Relaxed surfaces of CsMg4B3N6 (C2/m)

Miller indices refer to the conventional cell with roughly a = 10.8 Å, b = 11.4 Å, c = 7.0 Å, beta = 109.0°. A slab's termination, or an adsorbate's site, needn't be the most stable one. Unless it was free, the lattice is the bulk crystal's, which may come from another functional.

A (11-2) slab (24 B, 8 Cs, 32 Mg and 48 N atoms), relaxed in r2SCAN with the first 54 atoms held:
112
Lattice="7.8803 0 0 -2.5758 15.5495 0 0 0 30.0564" pbc="T T F"
N 4.211 1.367 12.507
B 5.065 2.388 12.502
N 5.934 3.397 12.502
N 2.944 9.125 12.511
B 3.799 10.144 12.511
N 4.664 11.155 12.515
Mg -1.394 12.121 12.726
Mg 1.016 14.963 12.724
Mg -0.133 4.337 12.774
Mg 2.277 7.179 12.772
N 1.613 3.529 13.28
B 2.482 4.553 13.278
N 3.348 5.577 13.284
N 0.333 11.35 13.357
B 1.199 12.375 13.363
N 2.068 13.398 13.361
Mg 2.665 1.964 13.917
Mg 5.075 4.806 13.915
Mg 1.405 9.749 13.869
Mg 3.815 12.59 13.868
N 2.047 0.011 14.134
N 6.898 5.772 14.126
B -0.117 6.783 14.131
N 0.737 7.803 14.131
N 5.628 13.531 14.139
B -1.383 14.539 14.14
Cs 6.186 0.467 15.02
Cs 5.852 9.375 15.036
N 3.42 2.039 15.926
B 4.275 3.059 15.926
N 5.14 4.069 15.93
N 2.111 9.831 15.923
B 2.965 10.852 15.917
N 3.834 11.86 15.917
Mg 6.963 5.036 16.141
Mg 1.493 7.877 16.139
Mg 2.753 0.093 16.187
Mg 5.647 12.801 16.189
N -0.486 11.993 16.695
B 0.383 13.016 16.693
N 1.249 14.041 16.699
N 0.809 4.264 16.772
B 1.676 5.289 16.779
N 2.545 6.313 16.776
Mg 1.881 2.663 17.285
Mg 4.291 5.504 17.283
Mg 0.566 10.428 17.333
Mg 2.975 13.27 17.331
N 1.214 0.717 17.546
N -0.053 8.474 17.549
N 4.798 14.236 17.542
B -2.217 15.247 17.546
N 6.104 6.445 17.554
B -0.907 7.453 17.555
Cs 4.954 14.307 7.748
B 4.81 9.252 9.212
B 6.133 1.457 9.287
N 6.949 2.492 9.333
N 3.943 8.263 9.342
N 5.683 10.245 9.349
N 5.362 0.382 9.43
B 2.263 11.557 9.539
N 3.169 12.551 9.493
N 2.585 2.655 9.593
Mg 0.773 3.384 9.644
B 3.426 3.699 9.607
N 4.28 4.721 9.645
N 1.39 10.565 9.636
Mg 3.369 6.441 9.672
Mg -0.484 11.047 9.716
Mg 2.19 14.166 9.98
Mg 3.654 1.163 10.381
Mg 6.003 4.02 10.384
Mg 2.317 8.943 10.387
Mg 4.751 11.703 10.428
N -0.051 4.965 10.72
B 0.802 5.987 10.691
N 1.648 7.01 10.743
N -1.337 12.736 10.679
B -0.48 13.748 10.683
N 0.381 14.76 10.751
Cs 6.166 7.781 11.489
Cs 0.01 0.633 11.655
Cs 4.147 9.209 18.402
Cs 5.872 2.06 18.568
N 2.51 2.832 19.313
N 4.209 4.876 19.336
N 1.201 10.631 19.306
B 3.355 3.855 19.365
B 2.062 11.643 19.373
N 2.919 12.655 19.377
Mg 4.711 13.688 19.628
Mg 1.84 0.898 19.669
Mg 6.035 5.821 19.672
Mg 0.503 8.678 19.676
Mg -0.608 11.225 20.076
Mg 2.066 14.344 20.341
Mg 0.788 3.401 20.384
N -0.122 5.121 20.412
B 0.732 6.142 20.449
Mg 3.384 6.457 20.413
N 0.191 14.827 20.42
N 1.572 7.187 20.463
B -0.681 13.834 20.517
N -1.204 9.459 20.627
N -1.587 12.84 20.564
N 0.215 1.579 20.714
N 5.089 7.35 20.723
N 3.779 15.146 20.708
B 7.228 0.59 20.844
B 5.905 8.384 20.77
Cs 4.508 11.084 22.308

A (110) slab (12 B, 4 Cs, 16 Mg and 24 N atoms), relaxed in r2SCAN:
56
Lattice="7.1546 0 0 1.7878 7.6748 0 0 0 30.5147" pbc="T T F"
Cs 5.377 6.276 8.296
N 1.789 2.082 8.522
N 5.343 2.143 8.52
Mg 7.168 2.978 8.912
Mg 3.542 2.99 8.986
B 5.363 1.187 9.449
B 1.773 1.131 9.451
N 1.802 0.222 10.438
N 5.343 0.269 10.43
N 7.099 4.334 10.374
N 3.612 4.28 10.495
Mg 7.191 6.095 11.308
B 7.105 3.452 11.393
Mg 3.54 6.071 11.361
Mg 7.173 0.732 11.534
B 3.621 3.389 11.5
Mg 3.55 0.703 11.575
N 7.123 2.551 12.385
N 5.377 6.512 12.448
N 3.617 2.48 12.486
N 1.774 6.551 12.477
B 5.372 5.614 13.429
B 1.779 5.657 13.463
Mg 3.545 3.586 14.138
Mg 7.184 3.593 14.092
N 5.366 4.733 14.427
N 1.786 4.775 14.461
Cs 5.345 0.49 14.71
Cs 3.597 7.185 15.805
N 3.576 2.942 16.087
N 7.157 2.9 16.054
Mg 1.759 4.082 16.423
Mg 5.397 4.088 16.376
B 7.164 2.018 17.051
B 3.57 2.061 17.085
N 7.169 1.124 18.037
N 5.326 5.195 18.028
N 3.565 1.163 18.066
N 1.819 5.124 18.13
Mg 5.393 6.972 18.939
B 5.322 4.286 19.015
Mg 1.769 6.943 18.981
B 1.837 4.223 19.122
Mg 1.752 1.58 19.206
Mg 5.402 1.604 19.154
N 5.33 3.395 20.02
N 1.843 3.341 20.14
N 3.6 7.406 20.085
N 7.14 7.452 20.077
B 3.579 6.488 21.066
B 7.169 6.544 21.063
Mg 5.4 4.684 21.529
Mg 1.774 4.697 21.603
N 3.599 5.532 21.994
N 7.153 5.593 21.993
Cs 3.565 1.399 22.218

A (11-1) slab (12 B, 4 Cs, 16 Mg and 24 N atoms), relaxed in r2SCAN with the first 26 atoms held:
56
Lattice="7.8803 0 0 -2.0995 9.1268 0 0 0 28.0732" pbc="T T F"
N 2.047 1.592 12.135
Mg -0.917 7.003 12.116
N 2.545 8.425 12.228
N 5.14 6.028 12.282
B 1.192 0.648 12.523
B 1.676 7.477 12.613
B 4.275 5.089 12.656
Cs 6.186 2.347 12.787
N -1.776 8.839 12.9
N 3.42 4.144 13.038
N 0.809 6.524 12.99
Mg 4.291 7.865 13
Mg 2.753 2.437 14.009
Mg 1.881 5.231 14.065
N 1.214 3.524 15.035
N 3.825 1.143 15.083
Mg -1.757 8.929 15.074
N 4.311 7.955 15.174
Cs 6.329 5.321 15.286
B 0.359 2.578 15.417
B 2.958 0.191 15.46
B 3.442 7.02 15.551
N 7.374 1.639 15.791
N -0.01 8.369 15.846
N 2.587 6.075 15.938
Mg 5.551 0.664 15.957
Cs 2.856 1.914 7.739
N 3.611 6.223 9.264
B 2.739 5.229 9.389
N 1.034 8.597 9.502
N 6.223 3.938 9.622
N 1.873 4.228 9.597
Mg 0.029 4.863 9.626
B 0.095 7.687 9.709
B 5.29 3.057 9.924
N -0.765 6.722 10.048
Mg 5.344 5.738 10.087
Mg 2.676 7.666 10.154
N 4.329 2.263 10.366
Mg 3.499 0.656 11.11
Mg 2.738 3.29 11.182
Mg 1.896 4.377 16.892
Mg 1.135 7.011 16.963
N 0.305 5.404 17.707
Mg 1.958 0.001 17.92
N 5.399 0.946 18.025
Mg 7.17 1.929 17.986
B -0.656 4.61 18.15
Mg 4.605 2.804 18.447
B 2.44 9.107 18.365
N 2.761 3.439 18.477
N 6.292 3.729 18.451
N 1.501 8.197 18.571
B 1.895 2.439 18.684
N 1.023 1.445 18.809
Cs 1.778 5.754 20.334

A (13-1) slab (24 B, 8 Cs, 32 Mg and 48 N atoms), relaxed in r2SCAN with the first 46 atoms held:
112
Lattice="10.8035 0 0 -1.8465 11.6388 0 0 0 28.7295" pbc="T T F"
N 9.027 9.668 11.761
B 0.626 4.328 11.886
Cs 5.293 4.504 11.986
B 7.772 10.059 11.97
N 1.114 10.574 11.95
N -0.642 4.71 12.102
Mg 8.45 0.975 12.195
Mg 0.017 8.743 12.179
N 6.517 10.44 12.198
N 6.657 1.091 13.203
Mg 2.354 2.788 13.222
Mg 4.724 10.556 13.207
N 3.012 6.822 13.299
B 5.402 1.472 13.431
Cs 7.881 7.027 13.416
N 1.256 0.957 13.451
B 1.744 7.203 13.515
N 4.147 1.863 13.641
B 0 1.342 13.661
N 0.478 7.591 13.735
Mg 9.642 3.863 13.831
Mg 1.209 11.631 13.816
N 9.547 1.72 13.883
N 7.843 4.046 14.846
Mg 7.748 1.902 14.898
Mg 3.532 5.773 14.913
N 4.262 9.813 14.994
N 2.44 3.903 15.089
B 6.587 4.424 15.069
B 2.996 10.202 15.214
B 1.185 4.293 15.299
N 5.331 4.809 15.279
Cs 7.663 10.377 15.314
N 1.728 10.583 15.43
Mg 4.233 2.977 15.507
N -0.07 4.674 15.526
Mg 0.017 6.848 15.523
Mg 8.94 4.79 16.535
N 9.027 6.965 16.532
N 7.229 1.056 16.627
Mg 4.724 8.661 16.55
Cs 1.294 1.262 16.744
B 5.961 1.437 16.843
N 3.626 6.83 16.779
B 7.772 7.345 16.759
N 6.517 7.736 16.969
Cs 8.501 11.262 7.285
N 4.485 5.677 8.129
N 7.935 8.311 8.135
B 5.565 4.93 8.338
B 6.718 8.848 8.325
N 1.268 4.059 8.374
B 0.029 4.529 8.47
Mg 7.903 6.138 8.456
N 6.722 4.323 8.598
N 5.519 9.394 8.604
N 9.59 4.952 8.734
Mg 2.627 5.464 8.722
Mg 4.48 7.547 8.895
Cs 5.836 0.563 9.083
Mg 8.318 3.466 9.329
N 2.549 7.31 9.685
Mg 1.296 2.815 9.941
N 0.456 0.977 10.029
B 1.264 7.557 9.95
Mg 8.93 8.453 9.952
B 9.968 1.324 10.113
N 8.673 1.665 10.212
N -0.006 7.736 10.322
N 7.924 6.673 10.541
Mg 9.833 5.916 10.58
B 6.656 7.044 10.673
Mg 5.46 9.512 10.657
N 5.407 7.439 10.886
N 3.647 9.861 11.532
N 1.832 3.801 11.591
Mg 3.5 7.694 11.592
Mg -0.668 11.492 11.58
B 2.378 10.236 11.698
B 2.362 7.168 17.032
N 4.755 1.964 17.138
Mg 5.408 5.912 17.149
Mg 1.24 9.711 17.137
N 1.093 7.544 17.197
N -0.667 9.965 17.843
Mg -0.72 7.893 18.073
B 8.888 10.36 18.056
Mg 5.711 11.488 18.149
N 7.62 10.731 18.188
N 4.746 9.668 18.408
N 8.718 4.1 18.518
B 7.422 4.442 18.616
N 6.131 4.789 18.7
Mg 5.291 2.95 18.789
Mg 6.614 8.952 18.777
B 3.476 9.847 18.779
N 2.192 10.094 19.045
Mg 9.072 2.299 19.401
Cs 0.751 5.202 19.647
Mg 0.26 9.857 19.835
Mg 3.959 0.301 20.008
N 7.801 0.813 19.995
N -0.135 1.443 20.132
N -0.778 8.011 20.126
B 6.558 1.237 20.26
Mg 7.641 11.267 20.274
B 1.022 0.835 20.392
N 5.319 1.706 20.355
B 8.826 8.556 20.405
N 2.102 0.089 20.6
N 7.609 9.093 20.595
Cs 7.043 6.142 21.445

A (11-2) slab (24 B, 8 Cs, 32 Mg and 48 N atoms), relaxed in r2SCAN with the first 44 atoms held:
112
Lattice="7.8803 0 0 -2.5758 15.5495 0 0 0 29.1601" pbc="T T F"
N 4.211 1.367 12.507
B 5.065 2.388 12.502
N 5.934 3.397 12.502
N 2.944 9.125 12.511
B 3.799 10.144 12.511
N 4.664 11.155 12.515
Mg -1.394 12.121 12.726
Mg 1.016 14.963 12.724
Mg -0.133 4.337 12.774
Mg 2.277 7.179 12.772
N 1.613 3.529 13.28
B 2.482 4.553 13.278
N 3.348 5.577 13.284
N 0.333 11.35 13.357
B 1.199 12.375 13.363
N 2.068 13.398 13.361
Mg 2.665 1.964 13.917
Mg 5.075 4.806 13.915
Mg 1.405 9.749 13.869
Mg 3.815 12.59 13.868
N 2.047 0.011 14.134
N 6.898 5.772 14.126
B -0.117 6.783 14.131
N 0.737 7.803 14.131
N 5.628 13.531 14.139
B -1.383 14.539 14.14
Cs 6.186 0.467 15.02
Cs 5.852 9.375 15.036
N 3.42 2.039 15.926
B 4.275 3.059 15.926
N 5.14 4.069 15.93
N 2.111 9.831 15.923
B 2.965 10.852 15.917
N 3.834 11.86 15.917
Mg 6.963 5.036 16.141
Mg 1.493 7.877 16.139
Mg 2.753 0.093 16.187
Mg 5.647 12.801 16.189
N -0.486 11.993 16.695
B 0.383 13.016 16.693
N 1.249 14.041 16.699
N 0.809 4.264 16.772
B 1.676 5.289 16.779
N 2.545 6.313 16.776
Cs -0.111 8.13 7.884
Cs 5.168 14.446 7.901
B 6.209 1.403 9.34
N 4.023 8.236 9.346
B 4.926 9.202 9.304
N 7.03 2.438 9.379
N 5.864 10.137 9.44
B 2.283 11.439 9.421
N 5.442 0.324 9.472
N 2.684 2.646 9.534
B 3.519 3.692 9.523
N 4.377 4.717 9.544
N 1.408 10.425 9.452
N 3.177 12.437 9.454
Mg 0.857 3.316 9.761
Mg 3.445 6.406 9.756
Mg -0.374 11.065 9.968
Mg 2.237 14.096 9.99
Mg 3.713 1.142 10.392
Mg 6.043 3.97 10.399
Mg 2.411 8.951 10.448
Mg 4.786 11.66 10.432
N -0.026 4.973 10.692
B 0.818 5.997 10.659
N 1.659 7.032 10.659
N -1.338 12.746 10.683
B -0.467 13.753 10.672
N 0.413 14.744 10.711
Cs -0.028 0.587 11.789
Cs 6.047 7.695 11.753
Mg 1.819 2.634 17.299
Mg 4.308 5.55 17.291
Mg 0.575 10.419 17.341
Mg 2.985 13.279 17.35
N 1.228 0.683 17.498
N 6.129 6.444 17.486
B -0.906 7.468 17.506
N -0.049 8.488 17.468
N 4.795 14.217 17.485
B -2.221 15.232 17.521
Cs 5.791 1.919 18.725
Cs 4.349 9.505 18.721
N 2.522 2.805 19.277
B 3.37 3.826 19.307
N 4.243 4.828 19.271
N 1.224 10.582 19.314
N 2.94 12.609 19.321
B 2.072 11.604 19.36
Mg 1.909 0.855 19.647
Mg 6.068 5.76 19.633
Mg 0.597 8.618 19.642
Mg 4.773 13.539 19.661
N -0.089 5.009 20.284
B 0.78 6.02 20.29
N 1.633 7.045 20.277
N -1.376 12.788 20.264
B -0.501 13.794 20.275
N 0.35 14.819 20.269
Mg 0.841 3.314 20.435
Mg 3.458 6.4 20.423
Mg -0.496 11.074 20.433
Mg 2.18 14.225 20.451
N 0.305 1.49 20.728
N 5.168 7.23 20.72
N -1.025 9.245 20.693
N 3.9 15.042 20.711
B 7.345 0.478 20.863
B 6.028 8.225 20.852

A (111) slab (18 B, 6 Cs, 24 Mg and 36 N atoms), relaxed in r2SCAN:
84
Lattice="7.8803 0 0 -1.1468 11.7284 0 0 0 31.6823" pbc="T T F"
Cs 5.188 10.099 9.186
N 3.517 1.981 9.321
N 5.163 5.334 9.474
Mg 3.8 3.881 9.689
N 0.235 10.894 9.698
Mg 1.834 1.062 9.869
B 4.542 1.487 10.017
B 6.198 4.892 10.174
B 1.298 10.449 10.368
Mg 4.047 6.446 10.74
N 5.525 1.017 10.801
N 7.125 4.375 11.013
Mg 6.903 2.346 11.219
N 2.259 10.106 11.245
N 2.973 4.78 11.365
N 0.988 2.022 11.607
N 4.718 8.061 11.637
Mg 1.095 4.193 11.857
Mg 3.159 11.72 12.122
B 3.83 4.36 12.335
B 1.904 1.568 12.476
B 5.609 7.541 12.467
Mg 3.106 8.927 12.631
Cs -0.613 10.165 12.594
Mg 6.427 5.011 12.921
N 4.715 3.941 13.231
N 2.823 1.124 13.327
N 6.494 7.051 13.342
N 0.377 4.662 13.824
N 3.841 10.71 13.773
N 2.299 7.524 13.865
Mg 0.462 6.836 14.212
Mg 3.586 2.762 14.437
B 1.223 4.176 14.729
B 4.669 10.175 14.66
B 3.147 7.016 14.763
Mg 2.334 11.633 14.9
Cs -0.002 1.033 15.205
Mg 5.631 7.577 15.205
N 2.055 3.683 15.646
N 5.523 9.67 15.553
N 4.009 6.5 15.667
N 4.202 1.614 16.036
N 1.102 10.525 16.015
N -0.413 7.355 16.13
Cs 6.259 4.264 16.477
Mg -0.52 9.448 16.477
Mg 2.776 5.391 16.782
B 1.963 10.008 16.919
B 5.034 1.12 16.953
B 0.442 6.85 17.022
Mg 2.671 2.535 17.245
Mg 4.648 10.189 17.471
N 2.811 9.501 17.817
N 5.881 0.635 17.859
N 1.27 6.315 17.909
N 6.497 9.973 18.34
N 3.434 4.172 18.355
N 1.542 1.355 18.452
Mg 7.711 0.286 18.761
Cs 5.723 6.86 19.088
Mg 2.004 8.098 19.051
B 4.354 3.728 19.206
B -0.499 9.484 19.215
B 2.428 0.937 19.348
Mg 1.951 5.305 19.56
Mg 5.162 1.104 19.825
N 0.392 8.964 20.045
N 5.269 3.274 20.075
N 3.284 0.516 20.317
N 2.852 6.919 20.438
Mg 7.234 2.95 20.464
N 7.012 0.921 20.669
N 0.732 4.279 20.881
Mg 1.063 10.579 20.942
B 3.812 6.576 21.315
B 0.059 0.405 21.508
B 1.715 3.81 21.665
Mg 4.423 4.235 21.813
Mg 2.458 1.415 21.993
N 4.875 6.131 21.984
N -0.053 11.691 22.208
N 2.74 3.316 22.362
Cs -0.078 6.926 22.497

A (111) slab (30 B, 10 Cs, 40 Mg and 60 N atoms), relaxed in r2SCAN:
140
Lattice="7.8803 0 0 -1.1468 11.7284 0 0 0 40.7381" pbc="T T F"
Cs 5.182 10.103 9.185
N 3.514 1.973 9.323
N 5.153 5.327 9.469
Mg 3.79 3.875 9.681
N 0.228 10.896 9.701
Mg 1.829 1.063 9.876
B 4.54 1.483 10.022
B 6.187 4.885 10.171
B 1.3 10.458 10.361
Mg 4.033 6.44 10.728
N 5.524 1.017 10.806
N 7.112 4.371 11.012
Mg 6.9 2.342 11.229
N 2.269 10.12 11.229
N 2.957 4.778 11.352
N 0.988 2.021 11.619
N 4.706 8.052 11.627
Mg 1.081 4.196 11.856
Mg 3.167 11.719 12.128
B 3.811 4.349 12.32
B 1.897 1.549 12.484
B 5.583 7.533 12.471
Mg 3.097 8.927 12.608
Cs -0.594 10.135 12.593
Mg 6.398 5.002 12.918
N 4.694 3.922 13.214
N 2.811 1.088 13.336
N 6.455 7.042 13.358
N 0.346 4.659 13.821
N 2.233 7.532 13.804
N 3.863 10.693 13.776
Mg 0.421 6.823 14.199
Mg 3.571 2.744 14.423
B 1.201 4.174 14.718
B 3.09 7.025 14.694
B 4.703 10.177 14.661
Mg 2.343 11.601 14.913
Cs 0.045 1.028 15.235
Mg 5.593 7.575 15.222
N 2.044 3.684 15.627
N 3.951 6.509 15.595
N 5.565 9.682 15.557
N 4.199 1.61 16.017
N 1.194 10.388 16.02
N -0.452 7.324 16.152
Cs 6.212 4.243 16.486
Mg -0.493 9.428 16.503
Mg 2.76 5.403 16.737
B 5.042 1.102 16.914
B 2.059 9.882 16.918
B 0.401 6.821 17.036
Mg 2.648 2.528 17.234
Mg 4.704 10.182 17.44
N 5.9 0.607 17.804
N 2.917 9.374 17.815
N 1.237 6.305 17.934
N 1.581 1.208 18.283
N 3.408 4.222 18.3
N 6.528 9.954 18.425
Mg 7.713 0.376 18.757
Mg 1.957 8.052 18.952
B 2.458 0.718 19.175
B 4.276 3.748 19.187
B -0.468 9.468 19.296
Mg 1.896 5.148 19.51
Mg 5.06 1.166 19.727
Cs 6.306 6.357 19.674
N 3.331 0.236 20.073
N 5.156 3.285 20.071
N 0.396 8.966 20.177
N 2.615 6.924 20.561
N 6.882 0.876 20.667
N 0.827 3.925 20.665
Mg 6.978 2.995 21.011
Cs 4.585 9.532 21.064
Mg 1.115 10.741 21.228
B 3.479 6.421 21.443
B 7.762 0.413 21.551
B 1.7 3.442 21.563
Mg 1.054 7.837 21.786
Mg 4.325 3.785 21.981
N 4.363 5.935 22.313
N -0.397 11.667 22.438
N 2.576 2.953 22.455
N 1.774 9.584 22.804
N 6.138 3.554 22.934
N 0.093 6.515 22.923
Mg 6.188 5.707 23.298
Mg 1.509 1.633 23.504
B 2.61 9.068 23.702
B 6.996 3.059 23.824
B 0.952 6.007 23.82
Mg 0.251 10.486 24.001
Mg 3.504 6.461 24.236
Cs 4.679 11.646 24.252
N 3.463 8.566 24.586
N -0.041 2.551 24.721
N 1.817 5.501 24.718
N 2.114 0.477 25.111
N 6.94 9.38 25.144
N 5.326 6.207 25.181
Cs 4.113 3.133 25.503
Mg 5.298 8.314 25.516
Mg 0.668 4.288 25.825
B -0.08 8.865 26.044
B 1.81 11.715 26.02
B 6.188 5.712 26.077
Mg 0.587 1.417 26.315
Mg 2.59 9.066 26.539
N 0.777 8.357 26.934
N 2.665 11.23 26.917
N 7.028 5.196 26.962
N 1.347 3.072 27.402
N 4.437 8.847 27.38
N 7.344 0.239 27.524
Mg 4.493 10.888 27.82
Cs 3.604 5.754 28.145
Mg -0.087 6.962 28.13
B 2.26 2.612 28.254
B 5.308 8.356 28.267
B -0.8 11.54 28.418
Mg -0.156 4.17 28.61
Mg 1.93 11.693 28.882
N 3.169 2.14 29.119
N 6.185 7.837 29.111
N 0.054 11.111 29.386
Mg 5.138 1.819 29.51
N 0.741 5.769 29.509
N 3.779 11.518 29.726
N 6.514 3.144 29.933
Mg 6.859 9.449 30.01
B 1.711 5.432 30.378
B 4.704 11.004 30.568
B 7.498 2.677 30.716
Mg 2.329 3.098 30.862
N 2.782 4.993 31.037
Mg 0.368 0.285 31.057
N 5.738 10.562 31.269
N 0.643 2.187 31.415
Cs 5.709 5.786 31.553

A (100) slab (18 B, 6 Cs, 24 Mg and 36 N atoms), relaxed in r2SCAN:
84
Lattice="7.1546 0 0 0 11.4763 0 0 0 30.3244" pbc="T T F"
Mg 1.785 3.792 8.418
Mg 5.36 3.835 8.44
Mg 5.36 7.641 8.44
Mg 1.785 7.684 8.418
Cs 5.356 0 8.737
N 3.589 2.805 8.701
N 7.133 2.806 8.696
N 3.589 8.671 8.701
N 7.133 8.67 8.696
N 1.789 5.738 8.773
N 5.353 5.738 8.875
B 7.14 2.745 10.033
B 3.584 2.756 10.04
B 3.584 8.72 10.04
B 7.14 8.731 10.033
B 1.807 5.738 10.117
B 5.332 5.738 10.215
Cs 1.791 0 10.788
N 0.002 2.705 11.371
N 3.568 2.725 11.376
N 0.002 8.772 11.371
N 3.568 8.751 11.376
N 1.82 5.738 11.455
N 5.319 5.738 11.554
Mg 1.759 3.807 11.951
Mg 5.387 3.782 11.95
Mg 1.759 7.669 11.951
Mg 5.387 7.694 11.95
Mg 3.594 1.905 13.276
Mg 7.134 1.906 13.295
Mg 3.594 9.571 13.276
Mg 7.134 9.571 13.295
N 0.055 0 13.836
N 3.514 0 13.807
N 1.789 2.989 13.831
N 5.36 2.979 13.833
N 1.789 8.488 13.831
N 5.36 8.497 13.833
Cs 3.584 5.738 14.439
B 3.513 0 15.148
B 0.066 0 15.176
B 1.79 2.978 15.162
B 5.367 2.972 15.162
B 1.79 8.498 15.162
B 5.367 8.505 15.162
Cs 7.15 5.738 15.886
N 0.065 0 16.517
N 3.524 0 16.489
N 1.79 2.989 16.494
N 5.373 2.979 16.491
N 1.79 8.488 16.494
N 5.373 8.497 16.491
Mg 3.6 1.906 17.03
Mg 7.139 1.905 17.049
Mg 3.6 9.571 17.03
Mg 7.139 9.571 17.049
Mg 1.82 3.807 18.373
Mg 5.347 3.782 18.374
Mg 1.82 7.669 18.373
Mg 5.347 7.694 18.374
N 5.415 5.738 18.771
N 0.011 2.725 18.948
N 1.759 5.738 18.869
N 0.011 8.751 18.948
N 3.577 2.705 18.954
N 3.577 8.772 18.954
Cs 1.788 0 19.537
B 5.401 5.738 20.109
B 1.772 5.738 20.208
B 3.594 2.745 20.291
B 7.15 2.756 20.285
B 3.594 8.731 20.291
B 7.15 8.72 20.285
N 5.381 5.738 21.45
Cs 5.377 0 21.588
N 3.601 2.806 21.628
N 7.145 2.805 21.624
N 1.79 5.738 21.552
N 3.601 8.67 21.628
N 7.145 8.671 21.624
Mg 1.794 3.792 21.907
Mg 5.374 3.835 21.885
Mg 5.374 7.641 21.885
Mg 1.794 7.684 21.907

A (310) slab (24 B, 8 Cs, 32 Mg and 48 N atoms), relaxed in r2SCAN:
112
Lattice="7.1546 0 0 1.7878 17.9531 0 0 0 30.8417" pbc="T T F"
N 1.797 10.061 8.428
N 5.333 10.058 8.439
Mg 7.141 11.019 8.401
Mg 3.567 11.093 8.445
N 7.14 12.758 9.345
N 3.576 12.835 9.387
Cs 3.586 6.928 9.534
Mg 7.149 14.702 9.494
Mg 3.576 14.792 9.524
B 1.776 9.595 9.672
B 5.362 9.609 9.692
N 1.754 15.658 10.044
N 5.392 15.657 10.053
B 7.126 12.394 10.636
B 3.603 12.439 10.666
Cs 5.364 0.349 10.756
N 1.808 9.159 10.944
N 5.343 9.184 10.966
B 1.768 15.338 11.344
B 5.39 15.331 11.352
N 3.615 3.023 11.637
N 7.148 3.002 11.649
Mg 1.791 4.019 11.671
Mg 5.396 4.08 11.697
Mg 7.181 10.033 11.777
Mg 3.543 10.054 11.816
N 3.623 12.044 11.949
N 7.117 12.031 11.927
N 1.847 5.841 12.434
N 5.322 5.877 12.474
Mg 1.765 7.843 12.526
Mg 5.39 7.867 12.527
N 1.8 15.006 12.64
N 5.374 14.996 12.647
Cs 3.584 17.753 12.789
B 3.602 2.613 12.914
B 7.146 2.595 12.924
Mg 3.561 13.791 12.901
Mg 7.187 13.786 12.881
N 3.575 8.701 13.37
N 7.16 8.715 13.37
B 1.839 5.492 13.735
B 5.304 5.51 13.769
N 3.569 2.225 14.193
N 7.162 2.217 14.204
B 3.568 8.313 14.642
B 7.152 8.339 14.645
Cs 5.361 11.221 14.692
Mg 1.775 15.226 14.708
Mg 5.406 15.24 14.704
N 7.165 14.041 14.919
N 3.594 14.073 14.923
Mg 5.387 3.125 15.034
N 1.815 5.119 15.02
N 5.303 5.113 15.046
Mg 1.765 3.131 15.052
Mg 3.602 0.924 15.789
Mg 7.134 0.93 15.808
N 1.851 16.895 15.796
N 5.339 16.889 15.822
N 3.56 7.935 15.919
N 7.145 7.967 15.923
Mg 1.749 6.768 16.137
Mg 5.38 6.783 16.134
Cs 1.794 10.787 16.15
B 3.587 13.695 16.199
B 7.157 13.669 16.197
N 1.798 1.83 16.648
N 5.359 1.838 16.638
B 1.85 16.499 17.073
B 5.316 16.516 17.107
N 3.579 13.308 17.471
N 7.149 13.294 17.472
B 1.764 1.443 17.927
B 5.376 1.46 17.918
Mg 3.594 8.217 17.941
Mg 7.122 8.223 17.961
Cs 3.571 4.255 18.052
N 1.781 7.013 18.195
N 5.355 7.002 18.202
Mg 1.764 14.141 18.315
Mg 5.39 14.166 18.316
N 1.833 16.131 18.368
N 5.307 16.168 18.408
N 3.532 9.964 18.893
N 7.193 9.977 18.915
Mg 3.612 11.954 19.026
Mg 7.129 11.975 19.064
Mg 8.913 17.928 19.145
Mg 3.575 0.036 19.171
N 1.752 1.032 19.204
N 5.373 1.053 19.193
B 1.765 6.678 19.49
B 5.387 6.67 19.498
N 1.811 12.824 19.876
N 5.347 12.849 19.898
Cs 7.158 3.706 20.086
B 3.551 9.57 20.175
B 7.183 9.614 20.206
N 1.763 6.351 20.789
N 5.4 6.351 20.798
B 1.793 12.399 21.15
B 5.379 12.414 21.17
Mg 3.579 7.216 21.318
Mg 7.16 7.306 21.348
Cs 3.569 15.08 21.308
N 3.578 9.173 21.455
N 7.169 9.251 21.496
Mg 3.588 10.915 22.396
Mg 7.168 10.99 22.441
N 5.358 11.947 22.414
N 1.822 11.95 22.402
